Relaxed structures from a DFT study of the etch step *NH2 + *NH → *N + NH3(g) (NH3 forming from NH2 and a neighbouring NH; once the site has reacted with 3 HF) on bare TiN(100)

They can include metastable forms and reference structures, such as a clean host or a free molecule. Learned potentials proposed many of the starting structures, and made any amorphous part.

A slab (52 N and 52 Ti atoms), relaxed in r2SCAN+rVV10 with the first 52 atoms held:
104
Lattice="10.77 0 0 0 10.77 0 0 0 20" pbc="T T F"
N 0 0 6
Ti 2.071 0.414 6
N 4.142 0.828 6
Ti 6.213 1.243 6
N 8.285 1.657 6
Ti 10.356 2.071 6
N 1.657 2.485 6
Ti 3.728 2.9 6
N 5.799 3.314 6
Ti 7.87 3.728 6
N 9.941 4.142 6
Ti 1.243 4.557 6
N 3.314 4.971 6
Ti 5.385 5.385 6
N 7.456 5.799 6
Ti 9.527 6.213 6
N 0.828 6.628 6
Ti 2.9 7.042 6
N 4.971 7.456 6
Ti 7.042 7.87 6
N 9.113 8.285 6
Ti 0.414 8.699 6
N 2.485 9.113 6
Ti 4.557 9.527 6
N 6.628 9.941 6
Ti 8.699 10.356 6
Ti 0 0 8.112
N 2.071 0.414 8.112
Ti 4.142 0.828 8.112
N 6.213 1.243 8.112
Ti 8.285 1.657 8.112
N 10.356 2.071 8.112
Ti 1.657 2.485 8.112
N 3.728 2.9 8.112
Ti 5.799 3.314 8.112
N 7.87 3.728 8.112
Ti 9.941 4.142 8.112
N 1.243 4.557 8.112
Ti 3.314 4.971 8.112
N 5.385 5.385 8.112
Ti 7.456 5.799 8.112
N 9.527 6.213 8.112
Ti 0.828 6.628 8.112
N 2.9 7.042 8.112
Ti 4.971 7.456 8.112
N 7.042 7.87 8.112
Ti 9.113 8.285 8.112
N 0.414 8.699 8.112
Ti 2.485 9.113 8.112
N 4.557 9.527 8.112
Ti 6.628 9.941 8.112
N 8.699 10.356 8.112
N 0 -0.001 10.241
Ti 2.071 0.415 10.227
N 4.142 0.828 10.242
Ti 6.213 1.242 10.228
N 8.284 1.657 10.241
Ti 10.355 2.07 10.228
N 1.657 2.485 10.242
Ti 3.728 2.899 10.228
N 5.799 3.314 10.242
Ti 7.87 3.729 10.227
N 9.942 4.142 10.241
Ti 1.244 4.556 10.227
N 3.315 4.97 10.241
Ti 5.386 5.385 10.228
N 7.457 5.799 10.242
Ti 9.527 6.213 10.227
N 0.828 6.627 10.242
Ti 2.899 7.041 10.228
N 4.971 7.456 10.241
Ti 7.042 7.87 10.227
N 9.113 8.285 10.242
Ti 0.415 8.698 10.227
N 2.486 9.113 10.242
Ti 4.557 9.527 10.227
N 6.628 9.941 10.242
Ti 8.699 10.356 10.227
Ti 4.143 0.828 12.238
Ti 8.285 1.658 12.238
Ti 1.657 2.484 12.237
Ti 5.799 3.314 12.237
Ti 9.942 4.143 12.237
Ti 3.314 4.971 12.238
Ti 7.456 5.799 12.238
Ti 0.828 6.628 12.237
Ti 4.971 7.456 12.238
Ti 9.113 8.283 12.237
Ti 2.486 9.113 12.237
Ti 6.628 9.942 12.237
Ti 0 10.768 12.237
N 2.071 0.414 12.392
N 6.214 1.242 12.392
N 10.356 2.071 12.392
N 3.728 2.899 12.392
N 7.87 3.728 12.392
N 1.243 4.556 12.391
N 5.385 5.385 12.392
N 9.527 6.213 12.392
N 2.9 7.042 12.392
N 7.042 7.87 12.392
N 0.414 8.699 12.392
N 4.557 9.527 12.392
N 8.699 10.356 12.391

A slab (1 F, 1 H, 52 N and 52 Ti atoms), relaxed in r2SCAN+rVV10 with the first 52 atoms held:
106
Lattice="10.77 0 0 0 10.77 0 0 0 20" pbc="T T F"
N 0 0 6
Ti 2.071 0.414 6
N 4.142 0.828 6
Ti 6.213 1.243 6
N 8.285 1.657 6
Ti 10.356 2.071 6
N 1.657 2.485 6
Ti 3.728 2.9 6
N 5.799 3.314 6
Ti 7.87 3.728 6
N 9.941 4.142 6
Ti 1.243 4.557 6
N 3.314 4.971 6
Ti 5.385 5.385 6
N 7.456 5.799 6
Ti 9.527 6.213 6
N 0.828 6.628 6
Ti 2.9 7.042 6
N 4.971 7.456 6
Ti 7.042 7.87 6
N 9.113 8.285 6
Ti 0.414 8.699 6
N 2.485 9.113 6
Ti 4.557 9.527 6
N 6.628 9.941 6
Ti 8.699 10.356 6
Ti 0 0 8.112
N 2.071 0.414 8.112
Ti 4.142 0.828 8.112
N 6.213 1.243 8.112
Ti 8.285 1.657 8.112
N 10.356 2.071 8.112
Ti 1.657 2.485 8.112
N 3.728 2.9 8.112
Ti 5.799 3.314 8.112
N 7.87 3.728 8.112
Ti 9.941 4.142 8.112
N 1.243 4.557 8.112
Ti 3.314 4.971 8.112
N 5.385 5.385 8.112
Ti 7.456 5.799 8.112
N 9.527 6.213 8.112
Ti 0.828 6.628 8.112
N 2.9 7.042 8.112
Ti 4.971 7.456 8.112
N 7.042 7.87 8.112
Ti 9.113 8.285 8.112
N 0.414 8.699 8.112
Ti 2.485 9.113 8.112
N 4.557 9.527 8.112
Ti 6.628 9.941 8.112
N 8.699 10.356 8.112
Ti 2.068 0.408 10.229
N 4.141 0.829 10.236
Ti 6.213 1.245 10.219
N 8.283 1.659 10.236
Ti 10.357 2.067 10.23
N 1.656 2.49 10.236
Ti 3.728 2.899 10.218
N 5.798 3.315 10.234
Ti 7.866 3.73 10.218
N 9.94 4.141 10.239
Ti 1.241 4.574 10.216
N 3.315 4.971 10.237
Ti 5.383 5.383 10.217
N 7.462 5.8 10.239
Ti 9.552 6.223 10.224
Ti 2.871 7.038 10.226
N 4.968 7.455 10.238
Ti 7.051 7.872 10.23
N 9.116 8.287 10.24
Ti 0.418 8.681 10.215
N 2.484 9.111 10.24
Ti 4.55 9.527 10.23
N 6.627 9.942 10.236
Ti 8.707 10.356 10.227
N 0.003 10.764 10.24
N 0.827 6.627 10.291
Ti 10.756 0.098 12.229
Ti 4.144 0.845 12.232
Ti 8.267 1.662 12.232
Ti 1.669 2.501 12.228
Ti 5.798 3.313 12.231
Ti 9.923 4.121 12.234
Ti 3.34 4.971 12.232
Ti 7.447 5.781 12.228
Ti 4.998 7.448 12.23
Ti 9.019 8.275 12.228
Ti 2.577 9.128 12.229
Ti 6.607 9.953 12.233
N 9.512 6.208 12.348
N 2.916 7.043 12.348
N 2.073 0.419 12.389
N 6.212 1.247 12.387
N 10.349 2.079 12.403
N 3.735 2.899 12.384
N 7.864 3.727 12.386
N 1.25 4.538 12.38
N 5.386 5.38 12.386
N 7.039 7.866 12.403
N 4.561 9.531 12.401
N 8.695 10.361 12.386
Ti 0.849 6.489 12.475
N 0.402 8.755 12.514
H 0.441 8.553 13.523
F 0.806 6.722 14.321

A slab (2 F, 2 H, 52 N and 52 Ti atoms), relaxed in r2SCAN+rVV10 with the first 52 atoms held:
108
Lattice="10.77 0 0 0 10.77 0 0 0 20" pbc="T T F"
N 0 0 6
Ti 2.071 0.414 6
N 4.142 0.828 6
Ti 6.213 1.243 6
N 8.285 1.657 6
Ti 10.356 2.071 6
N 1.657 2.485 6
Ti 3.728 2.9 6
N 5.799 3.314 6
Ti 7.87 3.728 6
N 9.941 4.142 6
Ti 1.243 4.557 6
N 3.314 4.971 6
Ti 5.385 5.385 6
N 7.456 5.799 6
Ti 9.527 6.213 6
N 0.828 6.628 6
Ti 2.9 7.042 6
N 4.971 7.456 6
Ti 7.042 7.87 6
N 9.113 8.285 6
Ti 0.414 8.699 6
N 2.485 9.113 6
Ti 4.557 9.527 6
N 6.628 9.941 6
Ti 8.699 10.356 6
Ti 0 0 8.112
N 2.071 0.414 8.112
Ti 4.142 0.828 8.112
N 6.213 1.243 8.112
Ti 8.285 1.657 8.112
N 10.356 2.071 8.112
Ti 1.657 2.485 8.112
N 3.728 2.9 8.112
Ti 5.799 3.314 8.112
N 7.87 3.728 8.112
Ti 9.941 4.142 8.112
N 1.243 4.557 8.112
Ti 3.314 4.971 8.112
N 5.385 5.385 8.112
Ti 7.456 5.799 8.112
N 9.527 6.213 8.112
Ti 0.828 6.628 8.112
N 2.9 7.042 8.112
Ti 4.971 7.456 8.112
N 7.042 7.87 8.112
Ti 9.113 8.285 8.112
N 0.414 8.699 8.112
Ti 2.485 9.113 8.112
N 4.557 9.527 8.112
Ti 6.628 9.941 8.112
N 8.699 10.356 8.112
Ti 2.059 0.386 10.217
N 4.144 0.832 10.23
Ti 6.227 1.248 10.213
N 8.296 1.646 10.242
Ti 10.363 2.049 10.217
N 1.659 2.493 10.233
Ti 3.738 2.903 10.209
N 5.803 3.317 10.231
Ti 7.866 3.727 10.218
N 9.943 4.138 10.242
Ti 1.24 4.596 10.206
N 3.312 4.982 10.235
Ti 5.382 5.385 10.214
N 7.459 5.8 10.239
Ti 9.542 6.241 10.223
Ti 2.859 7.061 10.23
N 4.965 7.462 10.246
Ti 7.07 7.874 10.212
Ti 0.398 8.675 10.198
Ti 4.537 9.534 10.218
N 6.629 9.941 10.242
Ti 8.73 10.329 10.231
N 0.819 6.632 10.279
N 9.114 8.279 10.279
N 2.473 9.109 10.271
N 0.004 10.756 10.271
Ti 4.157 0.858 12.213
Ti 8.285 1.646 12.233
Ti 1.68 2.507 12.208
Ti 5.807 3.313 12.229
Ti 9.913 4.121 12.223
Ti 3.346 4.984 12.223
Ti 7.444 5.762 12.225
Ti 4.96 7.456 12.227
Ti 6.62 9.968 12.226
Ti 0.021 0.058 12.347
N 2.13 0.503 12.291
N 9.518 6.197 12.336
Ti 2.535 9.156 12.348
N 6.22 1.246 12.382
N 10.367 2.051 12.382
N 3.742 2.916 12.37
N 7.87 3.715 12.381
N 1.245 4.538 12.351
N 5.386 5.383 12.38
N 2.886 7.065 12.365
N 7.013 7.862 12.354
N 4.538 9.536 12.382
N 8.717 10.345 12.365
Ti 0.848 6.459 12.509
Ti 8.941 8.239 12.507
N 1.003 9.579 13.793
F 0.811 6.686 14.307
F 9.177 8.284 14.304
H 0.513 8.844 14.297
H 1.416 10.2 14.49

A slab (2 F, 2 H, 52 N and 52 Ti atoms), relaxed in r2SCAN+rVV10 with the first 52 atoms held:
108
Lattice="10.77 0 0 0 10.77 0 0 0 22.5" pbc="T T F"
N 0 0 6
Ti 2.071 0.414 6
N 4.142 0.828 6
Ti 6.213 1.243 6
N 8.285 1.657 6
Ti 10.356 2.071 6
N 1.657 2.485 6
Ti 3.728 2.9 6
N 5.799 3.314 6
Ti 7.87 3.728 6
N 9.941 4.142 6
Ti 1.243 4.557 6
N 3.314 4.971 6
Ti 5.385 5.385 6
N 7.456 5.799 6
Ti 9.527 6.213 6
N 0.828 6.628 6
Ti 2.9 7.042 6
N 4.971 7.456 6
Ti 7.042 7.87 6
N 9.113 8.285 6
Ti 0.414 8.699 6
N 2.485 9.113 6
Ti 4.557 9.527 6
N 6.628 9.941 6
Ti 8.699 10.356 6
Ti 0 0 8.112
N 2.071 0.414 8.112
Ti 4.142 0.828 8.112
N 6.213 1.243 8.112
Ti 8.285 1.657 8.112
N 10.356 2.071 8.112
Ti 1.657 2.485 8.112
N 3.728 2.9 8.112
Ti 5.799 3.314 8.112
N 7.87 3.728 8.112
Ti 9.941 4.142 8.112
N 1.243 4.557 8.112
Ti 3.314 4.971 8.112
N 5.385 5.385 8.112
Ti 7.456 5.799 8.112
N 9.527 6.213 8.112
Ti 0.828 6.628 8.112
N 2.9 7.042 8.112
Ti 4.971 7.456 8.112
N 7.042 7.87 8.112
Ti 9.113 8.285 8.112
N 0.414 8.699 8.112
Ti 2.485 9.113 8.112
N 4.557 9.527 8.112
Ti 6.628 9.941 8.112
N 8.699 10.356 8.112
Ti 2.059 0.386 10.216
N 4.143 0.831 10.23
Ti 6.226 1.248 10.213
N 8.296 1.646 10.242
Ti 10.363 2.049 10.217
N 1.659 2.493 10.233
Ti 3.738 2.903 10.209
N 5.803 3.317 10.231
Ti 7.867 3.727 10.218
N 9.943 4.138 10.241
Ti 1.24 4.596 10.206
N 3.312 4.982 10.235
Ti 5.381 5.385 10.214
N 7.459 5.799 10.239
Ti 9.541 6.241 10.223
Ti 2.858 7.062 10.229
N 4.965 7.462 10.246
Ti 7.07 7.874 10.212
Ti 0.397 8.675 10.198
Ti 4.537 9.534 10.219
N 6.629 9.941 10.242
Ti 8.73 10.329 10.231
N 0.819 6.632 10.279
N 9.114 8.279 10.279
N 2.473 9.109 10.271
N 0.004 10.756 10.271
Ti 4.157 0.858 12.212
Ti 8.285 1.646 12.232
Ti 1.681 2.507 12.207
Ti 5.807 3.313 12.229
Ti 9.913 4.121 12.223
Ti 3.346 4.984 12.223
Ti 7.444 5.762 12.224
Ti 4.96 7.456 12.227
Ti 6.62 9.968 12.226
Ti 0.021 0.058 12.346
N 2.13 0.503 12.29
N 9.519 6.197 12.335
Ti 2.535 9.155 12.348
N 6.22 1.246 12.381
N 10.367 2.05 12.382
N 3.742 2.916 12.37
N 7.87 3.715 12.381
N 1.245 4.538 12.351
N 5.386 5.384 12.379
N 2.885 7.065 12.365
N 7.013 7.861 12.354
N 4.538 9.536 12.382
N 8.717 10.345 12.365
Ti 0.848 6.459 12.509
Ti 8.941 8.238 12.506
N 1.003 9.58 13.793
F 0.813 6.687 14.308
F 9.176 8.287 14.304
H 0.513 8.845 14.297
H 1.417 10.201 14.489

A slab (3 F, 3 H, 52 N and 52 Ti atoms), relaxed in r2SCAN+rVV10 with the first 52 atoms held:
110
Lattice="10.77 0 0 0 10.77 0 0 0 22.5" pbc="T T F"
N 0 0 6
Ti 2.071 0.414 6
N 4.142 0.828 6
Ti 6.213 1.243 6
N 8.285 1.657 6
Ti 10.356 2.071 6
N 1.657 2.485 6
Ti 3.728 2.9 6
N 5.799 3.314 6
Ti 7.87 3.728 6
N 9.941 4.142 6
Ti 1.243 4.557 6
N 3.314 4.971 6
Ti 5.385 5.385 6
N 7.456 5.799 6
Ti 9.527 6.213 6
N 0.828 6.628 6
Ti 2.9 7.042 6
N 4.971 7.456 6
Ti 7.042 7.87 6
N 9.113 8.285 6
Ti 0.414 8.699 6
N 2.485 9.113 6
Ti 4.557 9.527 6
N 6.628 9.941 6
Ti 8.699 10.356 6
Ti 0 0 8.112
N 2.071 0.414 8.112
Ti 4.142 0.828 8.112
N 6.213 1.243 8.112
Ti 8.285 1.657 8.112
N 10.356 2.071 8.112
Ti 1.657 2.485 8.112
N 3.728 2.9 8.112
Ti 5.799 3.314 8.112
N 7.87 3.728 8.112
Ti 9.941 4.142 8.112
N 1.243 4.557 8.112
Ti 3.314 4.971 8.112
N 5.385 5.385 8.112
Ti 7.456 5.799 8.112
N 9.527 6.213 8.112
Ti 0.828 6.628 8.112
N 2.9 7.042 8.112
Ti 4.971 7.456 8.112
N 7.042 7.87 8.112
Ti 9.113 8.285 8.112
N 0.414 8.699 8.112
Ti 2.485 9.113 8.112
N 4.557 9.527 8.112
Ti 6.628 9.941 8.112
N 8.699 10.356 8.112
Ti 2.06 0.413 10.209
N 4.143 0.831 10.224
Ti 6.218 1.246 10.218
N 8.301 1.649 10.239
Ti 10.398 2.053 10.218
Ti 3.705 2.894 10.21
N 5.799 3.317 10.228
Ti 7.875 3.728 10.209
N 9.942 4.139 10.239
Ti 1.244 4.575 10.2
N 3.315 4.981 10.231
Ti 5.383 5.385 10.207
N 7.461 5.798 10.232
Ti 9.544 6.241 10.213
Ti 2.857 7.056 10.222
N 4.965 7.461 10.241
Ti 7.071 7.873 10.206
Ti 0.398 8.676 10.2
Ti 4.533 9.535 10.222
N 6.629 9.939 10.233
Ti 8.725 10.329 10.221
N 1.66 2.494 10.278
N 0.82 6.628 10.272
N 9.114 8.278 10.272
N 2.472 9.113 10.282
N 0.002 10.754 10.276
Ti 4.253 0.867 12.199
Ti 8.258 1.657 12.224
Ti 5.817 3.333 12.22
Ti 9.901 4.124 12.221
Ti 3.352 5.003 12.219
Ti 7.447 5.76 12.218
Ti 4.976 7.449 12.222
Ti 6.642 9.955 12.219
Ti 10.691 0.029 12.333
N 2.162 0.482 12.344
N 10.347 2.041 12.333
N 3.767 2.925 12.326
N 1.242 4.557 12.344
N 9.512 6.199 12.329
N 7.013 7.857 12.347
Ti 2.546 9.07 12.342
N 6.232 1.252 12.395
Ti 1.673 2.623 12.446
N 7.872 3.72 12.377
N 5.392 5.385 12.374
N 2.897 7.062 12.371
N 4.541 9.527 12.374
N 8.715 10.345 12.368
Ti 0.834 6.466 12.495
Ti 8.942 8.217 12.502
H 2.056 0.58 13.357
N 0.962 9.536 13.766
H 0.461 8.773 14.218
F 1.708 2.324 14.276
F 0.797 6.69 14.291
F 9.148 8.274 14.302
H 1.303 10.106 14.546

A slab (3 F, 3 H, 52 N and 52 Ti atoms), relaxed in r2SCAN+rVV10 with the first 52 atoms held:
110
Lattice="10.77 0 0 0 10.77 0 0 0 22.5" pbc="T T F"
N 0 0 6
Ti 2.071 0.414 6
N 4.142 0.828 6
Ti 6.213 1.243 6
N 8.285 1.657 6
Ti 10.356 2.071 6
N 1.657 2.485 6
Ti 3.728 2.9 6
N 5.799 3.314 6
Ti 7.87 3.728 6
N 9.941 4.142 6
Ti 1.243 4.557 6
N 3.314 4.971 6
Ti 5.385 5.385 6
N 7.456 5.799 6
Ti 9.527 6.213 6
N 0.828 6.628 6
Ti 2.9 7.042 6
N 4.971 7.456 6
Ti 7.042 7.87 6
N 9.113 8.285 6
Ti 0.414 8.699 6
N 2.485 9.113 6
Ti 4.557 9.527 6
N 6.628 9.941 6
Ti 8.699 10.356 6
Ti 0 0 8.112
N 2.071 0.414 8.112
Ti 4.142 0.828 8.112
N 6.213 1.243 8.112
Ti 8.285 1.657 8.112
N 10.356 2.071 8.112
Ti 1.657 2.485 8.112
N 3.728 2.9 8.112
Ti 5.799 3.314 8.112
N 7.87 3.728 8.112
Ti 9.941 4.142 8.112
N 1.243 4.557 8.112
Ti 3.314 4.971 8.112
N 5.385 5.385 8.112
Ti 7.456 5.799 8.112
N 9.527 6.213 8.112
Ti 0.828 6.628 8.112
N 2.9 7.042 8.112
Ti 4.971 7.456 8.112
N 7.042 7.87 8.112
Ti 9.113 8.285 8.112
N 0.414 8.699 8.112
Ti 2.485 9.113 8.112
N 4.557 9.527 8.112
Ti 6.628 9.941 8.112
N 8.699 10.356 8.112
Ti 2.083 0.395 10.209
Ti 6.207 1.244 10.205
N 8.291 1.646 10.237
Ti 10.37 2.044 10.222
N 1.659 2.495 10.23
Ti 3.74 2.872 10.211
N 5.804 3.318 10.228
Ti 7.87 3.727 10.213
N 9.942 4.139 10.236
Ti 1.239 4.593 10.205
N 3.313 4.977 10.229
Ti 5.38 5.384 10.206
N 7.457 5.798 10.232
Ti 9.54 6.242 10.214
Ti 2.858 7.063 10.219
N 4.964 7.466 10.242
Ti 7.071 7.874 10.205
Ti 0.394 8.677 10.199
Ti 4.531 9.561 10.22
N 6.628 9.939 10.236
Ti 8.723 10.329 10.225
N 4.146 0.831 10.277
N 0.817 6.633 10.27
N 9.113 8.279 10.273
N 2.471 9.11 10.276
N 0.006 10.758 10.281
Ti 8.272 1.659 12.224
Ti 1.666 2.592 12.192
Ti 5.805 3.342 12.223
Ti 9.902 4.127 12.218
Ti 3.342 5.009 12.212
Ti 7.446 5.761 12.218
Ti 4.977 7.441 12.216
Ti 6.638 9.949 12.22
Ti 10.701 0.033 12.343
N 2.098 0.518 12.347
N 3.743 2.939 12.327
N 9.513 6.199 12.33
N 7.011 7.858 12.347
Ti 2.543 9.061 12.335
N 4.54 9.514 12.338
Ti 4.276 0.878 12.449
N 6.236 1.254 12.368
N 10.36 2.05 12.373
N 7.869 3.72 12.377
N 1.241 4.549 12.356
N 5.39 5.386 12.374
N 2.891 7.064 12.368
N 8.71 10.344 12.373
Ti 0.831 6.46 12.501
Ti 8.939 8.222 12.503
H 2.227 0.47 13.36
N 0.969 9.526 13.767
H 0.462 8.769 14.221
F 3.978 0.812 14.282
F 0.797 6.67 14.302
F 9.157 8.268 14.301
H 1.364 10.062 14.546

A slab (3 F, 51 N and 52 Ti atoms), relaxed in r2SCAN+rVV10 with the first 52 atoms held:
106
Lattice="10.77 0 0 0 10.77 0 0 0 22.5" pbc="T T F"
N 0 0 6
Ti 2.071 0.414 6
N 4.142 0.828 6
Ti 6.213 1.243 6
N 8.285 1.657 6
Ti 10.356 2.071 6
N 1.657 2.485 6
Ti 3.728 2.9 6
N 5.799 3.314 6
Ti 7.87 3.728 6
N 9.941 4.142 6
Ti 1.243 4.557 6
N 3.314 4.971 6
Ti 5.385 5.385 6
N 7.456 5.799 6
Ti 9.527 6.213 6
N 0.828 6.628 6
Ti 2.9 7.042 6
N 4.971 7.456 6
Ti 7.042 7.87 6
N 9.113 8.285 6
Ti 0.414 8.699 6
N 2.485 9.113 6
Ti 4.557 9.527 6
N 6.628 9.941 6
Ti 8.699 10.356 6
Ti 0 0 8.112
N 2.071 0.414 8.112
Ti 4.142 0.828 8.112
N 6.213 1.243 8.112
Ti 8.285 1.657 8.112
N 10.356 2.071 8.112
Ti 1.657 2.485 8.112
N 3.728 2.9 8.112
Ti 5.799 3.314 8.112
N 7.87 3.728 8.112
Ti 9.941 4.142 8.112
N 1.243 4.557 8.112
Ti 3.314 4.971 8.112
N 5.385 5.385 8.112
Ti 7.456 5.799 8.112
N 9.527 6.213 8.112
Ti 0.828 6.628 8.112
N 2.9 7.042 8.112
Ti 4.971 7.456 8.112
N 7.042 7.87 8.112
Ti 9.113 8.285 8.112
N 0.414 8.699 8.112
Ti 2.485 9.113 8.112
N 4.557 9.527 8.112
Ti 6.628 9.941 8.112
N 8.699 10.356 8.112
N 10.768 0.006 10.25
Ti 2.09 0.392 10.237
Ti 6.18 1.24 10.214
N 8.277 1.657 10.24
Ti 10.359 2.08 10.208
N 1.658 2.487 10.244
Ti 3.736 2.858 10.209
N 5.801 3.309 10.234
Ti 7.87 3.73 10.218
N 9.946 4.156 10.241
Ti 1.251 4.579 10.226
N 3.321 4.962 10.233
Ti 5.389 5.371 10.212
N 7.466 5.8 10.238
Ti 9.543 6.248 10.236
Ti 2.882 7.055 10.213
N 4.982 7.458 10.238
Ti 7.085 7.875 10.212
Ti 0.391 8.686 10.173
Ti 4.537 9.549 10.218
N 6.62 9.939 10.24
Ti 8.699 10.339 10.226
N 4.132 0.817 10.278
N 0.829 6.635 10.271
N 9.116 8.292 10.272
N 2.477 9.108 10.266
Ti 10.717 0.154 12.236
Ti 8.265 1.676 12.224
Ti 1.675 2.488 12.234
Ti 5.797 3.299 12.229
Ti 9.941 4.149 12.23
Ti 3.344 4.965 12.214
Ti 7.469 5.769 12.228
Ti 4.995 7.423 12.209
Ti 6.616 9.974 12.228
N 6.215 1.245 12.346
N 3.723 2.902 12.345
Ti 0.877 6.58 12.328
N 2.98 6.989 12.304
Ti 2.539 9.081 12.314
N 4.532 9.503 12.343
N 2.013 0.365 12.387
N 10.347 2.09 12.374
N 7.869 3.727 12.376
N 1.252 4.583 12.378
N 5.4 5.371 12.37
N 9.554 6.236 12.374
N 7.03 7.871 12.358
N 8.708 10.369 12.36
Ti 4.113 0.822 12.544
Ti 8.963 8.263 12.523
F 1.202 8.202 13.607
F 9.226 8.352 14.307
F 4.146 0.839 14.354

A slab (3 F, 51 N and 52 Ti atoms), relaxed in r2SCAN+rVV10 with the first 52 atoms held:
106
Lattice="10.77 0 0 0 10.77 0 0 0 22.5" pbc="T T F"
N 0 0 6
Ti 2.071 0.414 6
N 4.142 0.828 6
Ti 6.214 1.243 6
N 8.285 1.657 6
Ti 10.356 2.071 6
N 1.657 2.485 6
Ti 3.728 2.9 6
N 5.799 3.314 6
Ti 7.87 3.728 6
N 9.942 4.142 6
Ti 1.243 4.557 6
N 3.314 4.971 6
Ti 5.385 5.385 6
N 7.456 5.799 6
Ti 9.527 6.214 6
N 0.828 6.628 6
Ti 2.9 7.042 6
N 4.971 7.456 6
Ti 7.042 7.87 6
N 9.113 8.285 6
Ti 0.414 8.699 6
N 2.485 9.113 6
Ti 4.557 9.527 6
N 6.628 9.942 6
Ti 8.699 10.356 6
Ti 0 0 8.112
N 2.071 0.414 8.112
Ti 4.142 0.828 8.112
N 6.214 1.243 8.112
Ti 8.285 1.657 8.112
N 10.356 2.071 8.112
Ti 1.657 2.485 8.112
N 3.728 2.9 8.112
Ti 5.799 3.314 8.112
N 7.87 3.728 8.112
Ti 9.942 4.142 8.112
N 1.243 4.557 8.112
Ti 3.314 4.971 8.112
N 5.385 5.385 8.112
Ti 7.456 5.799 8.112
N 9.527 6.214 8.112
Ti 0.828 6.628 8.112
N 2.9 7.042 8.112
Ti 4.971 7.456 8.112
N 7.042 7.87 8.112
Ti 9.113 8.285 8.112
N 0.414 8.699 8.112
Ti 2.485 9.113 8.112
N 4.557 9.527 8.112
Ti 6.628 9.942 8.112
N 8.699 10.356 8.112
Ti 0.397 8.697 10.09
Ti 2.09 0.399 10.241
Ti 6.182 1.241 10.207
N 8.276 1.652 10.237
Ti 10.359 2.068 10.227
N 1.66 2.482 10.237
Ti 3.734 2.871 10.209
N 5.798 3.315 10.23
Ti 7.867 3.73 10.211
N 9.939 4.147 10.234
Ti 1.248 4.553 10.225
N 3.316 4.965 10.236
Ti 5.381 5.381 10.212
N 7.457 5.799 10.237
Ti 9.532 6.255 10.236
N 4.975 7.46 10.239
Ti 7.054 7.872 10.219
Ti 4.562 9.554 10.209
N 6.632 9.945 10.235
Ti 8.714 10.326 10.235
N 4.139 0.827 10.271
N 0.829 6.637 10.261
Ti 2.885 7.057 10.252
N 9.124 8.29 10.317
N 2.476 9.11 10.263
N 0.007 10.761 10.262
Ti 8.249 1.683 12.221
Ti 1.681 2.513 12.234
Ti 5.793 3.316 12.226
Ti 9.916 4.103 12.226
Ti 3.347 4.971 12.229
Ti 7.446 5.753 12.23
Ti 4.997 7.421 12.23
Ti 6.593 9.976 12.23
Ti 10.716 0.199 12.257
Ti 0.857 6.424 12.26
Ti 2.693 9.154 12.255
N 2.034 0.372 12.383
N 6.223 1.257 12.351
N 10.342 2.085 12.41
N 3.73 2.913 12.351
N 7.859 3.728 12.384
N 1.25 4.537 12.407
N 5.382 5.377 12.39
N 9.542 6.216 12.362
N 2.864 7.067 12.424
N 7.019 7.86 12.41
F 0.467 8.708 12.389
N 4.58 9.529 12.367
N 8.715 10.361 12.362
Ti 4.161 0.881 12.542
Ti 8.896 8.246 12.521
F 9.345 8.329 14.29
F 4.156 0.852 14.359

A slab (3 F, 51 N and 52 Ti atoms), relaxed in r2SCAN+rVV10 with the first 52 atoms held:
106
Lattice="10.77 0 0 0 10.77 0 0 0 22.5" pbc="T T F"
N 0 0 6
Ti 2.07 0.41 6
N 4.14 0.83 6
Ti 6.21 1.24 6
N 8.28 1.66 6
Ti 10.36 2.07 6
N 1.66 2.49 6
Ti 3.73 2.9 6
N 5.8 3.31 6
Ti 7.87 3.73 6
N 9.94 4.14 6
Ti 1.24 4.56 6
N 3.31 4.97 6
Ti 5.38 5.38 6
N 7.46 5.8 6
Ti 9.53 6.21 6
N 0.83 6.63 6
Ti 2.9 7.04 6
N 4.97 7.46 6
Ti 7.04 7.87 6
N 9.11 8.28 6
Ti 0.41 8.7 6
N 2.49 9.11 6
Ti 4.56 9.53 6
N 6.63 9.94 6
Ti 8.7 10.36 6
Ti 0 0 8.11
N 2.07 0.41 8.11
Ti 4.14 0.83 8.11
N 6.21 1.24 8.11
Ti 8.28 1.66 8.11
N 10.36 2.07 8.11
Ti 1.66 2.49 8.11
N 3.73 2.9 8.11
Ti 5.8 3.31 8.11
N 7.87 3.73 8.11
Ti 9.94 4.14 8.11
N 1.24 4.56 8.11
Ti 3.31 4.97 8.11
N 5.38 5.38 8.11
Ti 7.46 5.8 8.11
N 9.53 6.21 8.11
Ti 0.83 6.63 8.11
N 2.9 7.04 8.11
Ti 4.97 7.46 8.11
N 7.04 7.87 8.11
Ti 9.11 8.28 8.11
N 0.41 8.7 8.11
Ti 2.49 9.11 8.11
N 4.56 9.53 8.11
Ti 6.63 9.94 8.11
N 8.7 10.36 8.11
Ti 0.414 8.698 10.092
Ti 2.066 0.372 10.237
N 4.139 0.826 10.236
Ti 6.213 1.244 10.213
N 8.285 1.652 10.234
Ti 10.355 2.072 10.223
N 1.66 2.478 10.232
Ti 3.73 2.895 10.21
N 5.798 3.314 10.227
Ti 7.866 3.732 10.21
N 9.938 4.149 10.233
Ti 1.244 4.555 10.225
N 3.314 4.976 10.235
Ti 5.386 5.383 10.21
N 7.459 5.801 10.235
Ti 9.532 6.256 10.237
Ti 2.879 7.076 10.239
N 4.974 7.454 10.237
Ti 7.054 7.874 10.21
Ti 4.546 9.523 10.211
N 6.626 9.942 10.237
Ti 8.72 10.321 10.238
N 0.827 6.635 10.26
N 9.127 8.288 10.312
N 2.472 9.109 10.312
N 0.001 10.762 10.261
Ti 4.152 0.872 12.23
Ti 8.242 1.676 12.225
Ti 1.681 2.525 12.226
Ti 5.798 3.314 12.225
Ti 9.918 4.103 12.226
Ti 3.355 4.952 12.226
Ti 7.447 5.754 12.229
Ti 4.995 7.424 12.228
Ti 6.604 9.973 12.228
Ti 10.734 0.198 12.26
Ti 0.865 6.43 12.26
F 0.415 8.698 12.321
N 2.054 0.41 12.358
N 6.214 1.252 12.385
N 10.346 2.084 12.408
N 3.736 2.898 12.384
N 7.862 3.729 12.384
N 1.252 4.542 12.41
N 5.385 5.375 12.383
N 9.544 6.216 12.358
N 2.883 7.037 12.361
N 7.019 7.858 12.405
N 4.58 9.539 12.405
N 8.716 10.361 12.361
Ti 8.899 8.246 12.524
Ti 2.699 9.151 12.524
F 9.302 8.324 14.295
F 2.297 9.072 14.296
